Relaxed point defects in Cu2SiS3 (Cc)

Each is one defect in a periodic cell, named by the atoms that it adds and removes. Nearby atoms may have rearranged, and its site needn't be the most stable one. Unless it was free, the lattice is the bulk crystal's, which may come from another functional.

Be in place of one Si atom (BeCu16S24Si7, charge -2), relaxed in r2SCAN:
48
Lattice="-5.1343 5.5517 5.9666 -5.1343 -5.5517 5.9666 7.4823 5.5517 5.9733" pbc="T T T"
Cu -1.006 -0.966 3.001
S -2.037 0.937 3.691
S 1.198 2.664 3.697
Cu -2.012 -2.782 6.009
Cu -2.015 0.917 6.002
Cu -5.142 2.709 5.982
Cu 1.175 2.73 5.97
Be -5.011 -0.951 6.115
Si -1.891 4.616 6.079
Si 4.435 4.617 6.1
S -3.057 -0.932 6.675
S -2.934 2.889 6.664
S 3.369 2.9 6.666
S 0.128 4.615 6.679
S 6.454 4.622 6.673
S 0.195 0.839 6.826
Cu -6.141 -2.742 8.889
Cu -2.954 -0.963 8.918
Cu -2.952 2.803 8.939
Cu 3.368 2.833 8.949
Si -6.027 0.96 8.99
Cu 0.228 4.608 8.98
Si 0.297 0.95 9.076
Si 3.412 6.425 9.095
Si -2.874 6.511 9.072
S -4.015 0.929 9.657
S 2.314 0.931 9.657
S -7.078 2.651 9.69
S -0.765 2.662 9.656
S -0.859 6.485 9.67
S 2.384 8.194 9.66
S -7.097 -0.842 9.807
S -0.792 -0.84 9.816
S -3.946 4.705 9.812
S 2.369 4.707 9.827
Cu -3.965 0.948 11.94
Cu 2.307 1.024 11.977
Cu -0.717 2.72 11.962
Cu -0.767 6.518 11.987
Si -3.848 4.597 12.068
S -4.914 2.887 12.639
S 1.412 2.954 12.636
S -1.826 4.606 12.623
S -1.786 0.85 12.784
S -8.108 0.854 12.79
S 1.384 6.363 12.809
Cu -4.933 2.811 14.916
Cu -1.797 4.575 14.926

Be in place of one Si atom (BeCu16S24Si7, atomic moments summing to 1.7 μB), relaxed in r2SCAN:
48
Lattice="-5.1343 5.5517 5.9666 -5.1343 -5.5517 5.9666 7.4823 5.5517 5.9733" pbc="T T T"
Cu -1 2.721 2.925
Cu -1.019 -0.984 2.984
S -2.048 0.89 3.735
S 1.188 2.67 3.667
Cu 1.211 2.757 5.934
Cu -1.992 -2.742 5.99
Cu -2.046 0.911 6.017
Cu -5.133 2.708 5.983
Be -5.047 -0.931 6.097
Si -1.872 4.618 6.077
Si 4.438 4.614 6.11
S -3.071 -0.937 6.669
S -2.937 2.899 6.674
S 3.369 2.892 6.683
S 0.146 4.621 6.676
S 6.461 4.619 6.681
S 0.201 0.864 6.833
Cu -2.961 -0.958 8.905
Cu -2.946 2.809 8.941
Cu 3.374 2.825 8.948
Si -6.027 0.942 8.984
Cu 0.23 4.61 8.967
Si 0.303 0.965 9.09
Si 3.387 6.423 9.106
Si -2.86 6.497 9.056
S -4 0.929 9.648
S 2.324 0.933 9.672
S -7.081 2.643 9.69
S -0.768 2.684 9.684
S -0.853 6.49 9.662
S 2.376 8.195 9.672
S -7.093 -0.863 9.801
S -0.784 -0.834 9.821
S -3.954 4.717 9.811
S 2.359 4.693 9.833
Cu -3.958 0.962 11.934
Cu 2.296 1.025 11.968
Cu -0.701 2.739 11.968
Cu -0.79 6.516 11.96
Si -3.849 4.608 12.071
S -4.916 2.891 12.639
S -1.831 4.614 12.643
S 1.416 2.939 12.656
S -8.096 0.86 12.772
S -1.784 0.852 12.799
S 1.363 6.367 12.804
Cu -4.924 2.81 14.908
Cu -1.802 4.572 14.935

Be in place of one Si atom (BeCu16S24Si7, charge +2), loosely relaxed in r2SCAN:
48
Lattice="-5.1343 5.5517 5.9666 -5.1343 -5.5517 5.9666 7.4823 5.5517 5.9733" pbc="T T T"
Cu -0.961 2.711 2.924
Cu -1.018 -0.978 2.983
S -2.031 0.899 3.743
S 1.198 2.686 3.665
Cu 1.236 2.779 5.917
Cu -1.978 -2.718 5.973
Cu -2.044 0.907 6.01
Cu -5.101 2.712 6.011
Be -5.054 -0.917 6.102
Si -1.87 4.623 6.085
Si 4.433 4.627 6.11
S -3.068 -0.937 6.674
S -2.923 2.889 6.699
S 3.372 2.886 6.694
S 0.156 4.62 6.689
S 6.466 4.613 6.687
S 0.198 0.884 6.833
Cu -2.97 -0.951 8.9
Cu 3.373 2.826 8.946
Si -6.035 0.938 8.995
Cu -2.936 2.788 8.957
Cu 0.253 4.627 8.972
Si 0.291 0.965 9.094
Si 3.4 6.428 9.105
Si -2.852 6.495 9.057
S -3.996 0.921 9.657
S 2.322 0.955 9.691
S -7.087 2.659 9.686
S -0.763 2.708 9.694
S -0.838 6.5 9.669
S 2.396 8.206 9.704
S -7.095 -0.867 9.811
S -0.784 -0.847 9.819
S -3.945 4.717 9.817
S 2.37 4.696 9.837
Cu -3.962 0.959 11.935
Cu -0.803 6.518 11.948
Cu 2.277 1.018 11.974
Cu -0.702 2.791 11.962
Si -3.863 4.618 12.08
S -4.92 2.881 12.648
S 1.41 2.937 12.661
S -1.84 4.633 12.677
S -8.092 0.874 12.774
S -1.778 0.876 12.798
S 1.354 6.371 12.807
Cu -4.877 2.796 14.911
Cu -1.818 4.594 14.953

Be in place of one Si atom (BeCu16S24Si7, charge -1, atomic moments summing to 0.9 μB), relaxed in r2SCAN:
48
Lattice="-5.1343 5.5517 5.9666 -5.1343 -5.5517 5.9666 7.4823 5.5517 5.9733" pbc="T T T"
Cu -1.014 -0.98 2.981
S -2.045 0.909 3.704
S 1.197 2.675 3.679
Cu -1.993 -2.749 5.992
Cu -2.021 0.916 5.991
Cu -5.141 2.708 5.981
Cu 1.193 2.75 5.951
Be -5.033 -0.949 6.127
Si -1.882 4.616 6.084
Si 4.433 4.619 6.106
S -3.059 -0.926 6.664
S -2.939 2.895 6.672
S 3.372 2.896 6.67
S 0.139 4.618 6.683
S 6.456 4.621 6.672
S 0.202 0.857 6.822
Cu -6.133 -2.784 8.912
Cu -2.963 -0.957 8.901
Cu -2.951 2.804 8.941
Cu 3.369 2.823 8.941
Si -6.025 0.952 8.994
Cu 0.226 4.608 8.977
Si 0.298 0.956 9.083
Si 3.386 6.417 9.109
Si -2.862 6.506 9.059
S -4.006 0.928 9.661
S 2.316 0.929 9.663
S -7.083 2.646 9.689
S -0.769 2.672 9.665
S -0.855 6.489 9.671
S 2.381 8.193 9.669
S -7.103 -0.845 9.81
S -0.789 -0.839 9.815
S -3.95 4.716 9.806
S 2.363 4.685 9.846
Cu -3.962 0.955 11.942
Cu 2.295 1.027 11.958
Cu -0.707 2.721 11.953
Cu -0.768 6.516 11.986
Si -3.842 4.605 12.064
S -4.911 2.894 12.638
S -1.824 4.606 12.626
S 1.405 2.937 12.665
S -8.099 0.863 12.779
S -1.787 0.854 12.798
S 1.38 6.363 12.817
Cu -4.928 2.808 14.91
Cu -1.801 4.572 14.924

Be in place of one Si atom (BeCu16S24Si7, charge +1, atomic moments summing to 0.9 μB), relaxed in r2SCAN:
48
Lattice="-5.1343 5.5517 5.9666 -5.1343 -5.5517 5.9666 7.4823 5.5517 5.9733" pbc="T T T"
Cu -0.967 2.712 2.931
Cu -1.014 -0.982 2.974
S -2.037 0.891 3.734
S 1.206 2.678 3.659
Cu 1.236 2.77 5.917
Cu -1.977 -2.73 5.973
Cu -2.03 0.915 6.01
Cu -5.122 2.702 5.975
Be -5.046 -0.929 6.098
Si -1.867 4.621 6.077
Si 4.443 4.617 6.104
S -3.059 -0.934 6.664
S -2.936 2.897 6.674
S 3.381 2.885 6.685
S 0.157 4.619 6.672
S 6.472 4.61 6.677
S 0.212 0.878 6.829
Cu -2.959 -0.953 8.896
Cu -2.932 2.798 8.935
Cu 3.38 2.823 8.943
Si -6.025 0.935 8.983
Cu 0.239 4.617 8.957
Si 0.298 0.96 9.089
Si 3.396 6.417 9.1
Si -2.85 6.489 9.055
S -3.996 0.928 9.648
S 2.328 0.935 9.67
S -7.075 2.649 9.68
S -0.761 2.697 9.682
S -0.841 6.493 9.663
S 2.395 8.199 9.673
S -7.09 -0.87 9.799
S -0.779 -0.848 9.814
S -3.947 4.71 9.81
S 2.364 4.687 9.829
Cu -3.958 0.965 11.929
Cu 2.282 1.021 11.949
Cu -0.687 2.743 11.954
Cu -0.784 6.514 11.951
Si -3.844 4.615 12.069
S -4.913 2.892 12.64
S -1.82 4.613 12.644
S 1.421 2.931 12.66
S -8.095 0.865 12.772
S -1.781 0.856 12.793
S 1.366 6.363 12.801
Cu -4.894 2.796 14.903
Cu -1.797 4.577 14.924
